Relaxed point defects in BaWS4 (I41/acd)

Each is one defect in a periodic cell, named by the atoms that it adds and removes. Nearby atoms may have rearranged, and its site needn't be the most stable one. Unless it was free, the lattice is the bulk crystal's, which may come from another functional.

One W vacancy (Ba16S64W15), relaxed in r2SCAN:
95
Lattice="-11.9415 0 0 0 -11.9415 0 0 0 21.2885" pbc="T T T"
W -8.95 -9.338 0.01
S -4.775 -7.414 0.019
S -7.162 -4.598 0.031
W -3.006 -2.597 0.042
S -1.182 -1.375 0.034
S -10.775 -10.552 0.068
W -2.953 -8.637 0.052
S -1.148 -7.4 0.052
S -4.832 -1.384 0.055
S -8.91 -8.04 1.777
S -2.996 -3.865 1.83
S -9.009 -2.095 1.772
S -2.954 -9.901 1.852
Ba -5.968 -8.967 2.67
Ba -11.899 -8.947 2.736
Ba -6.028 -2.988 2.661
Ba -0.008 -2.975 2.719
S -6.915 -11.907 3.537
S -5.189 -5.987 3.541
S -11.157 -5.935 3.522
S -0.633 -10.805 5.307
S -10.643 -10.219 5.345
S -7.674 -7.805 5.347
S -1.735 -7.757 5.274
W -6.473 -5.97 5.321
W -0.488 -5.97 5.321
S -7.674 -4.135 5.295
S -4.419 -1.821 5.276
S -10.643 -1.722 5.297
S -0.633 -1.135 5.336
W -5.642 0 5.321
S -4.419 -10.12 5.366
S -1.735 -4.183 5.369
S -11.157 -6.005 7.12
S -5.189 -5.953 7.102
S -6.915 -0.034 7.105
Ba -0.008 -8.965 7.924
Ba -11.899 -2.994 7.906
Ba -6.028 -8.953 7.982
Ba -5.968 -2.974 7.972
S -2.996 -8.076 8.813
S -2.954 -2.04 8.79
S -9.009 -9.846 8.87
S -8.91 -3.9 8.865
S -4.832 -10.557 10.588
S -1.182 -10.565 10.608
W -3.006 -9.344 10.6
S -7.162 -7.343 10.611
S -4.775 -4.527 10.624
S -1.148 -4.54 10.59
W -2.953 -3.304 10.591
W -8.95 -2.603 10.633
S -10.775 -1.388 10.574
W -8.984 -8.562 10.651
S -10.811 -7.354 10.677
S -7.129 -1.382 10.656
S -8.951 -9.826 12.445
S -3.019 -8.072 12.389
S -8.976 -3.847 12.44
S -2.938 -2.035 12.38
Ba -5.978 -8.952 13.295
Ba -0.025 -8.96 13.294
Ba -5.944 -2.976 13.287
Ba -0.004 -2.982 13.295
S -5.074 -11.907 14.176
S -6.85 -5.987 14.175
S -0.911 -5.941 14.175
S -11.068 -0.022 14.176
S -1.614 -10.119 15.939
S -10.365 -7.793 15.93
S -4.366 -4.146 15.941
S -7.56 -1.823 15.926
S -7.56 -10.117 16.005
S -4.366 -7.794 15.989
W -11.582 -5.97 15.965
W -5.582 -5.97 15.965
S -10.365 -4.147 16.001
S -1.614 -1.822 15.992
W -6.345 0 15.965
W -0.396 0 15.965
S -11.068 -11.919 17.755
S -6.85 -5.954 17.756
S -0.911 -5.999 17.755
S -5.074 -0.033 17.754
Ba -5.944 -8.965 18.644
Ba -0.004 -8.959 18.636
Ba -5.978 -2.988 18.636
Ba -0.025 -2.981 18.637
S -8.976 -8.094 19.49
S -3.019 -3.868 19.542
S -8.951 -2.115 19.486
S -2.938 -9.906 19.55
S -7.129 -10.559 21.275
S -10.811 -4.587 21.254
W -8.984 -3.378 21.28
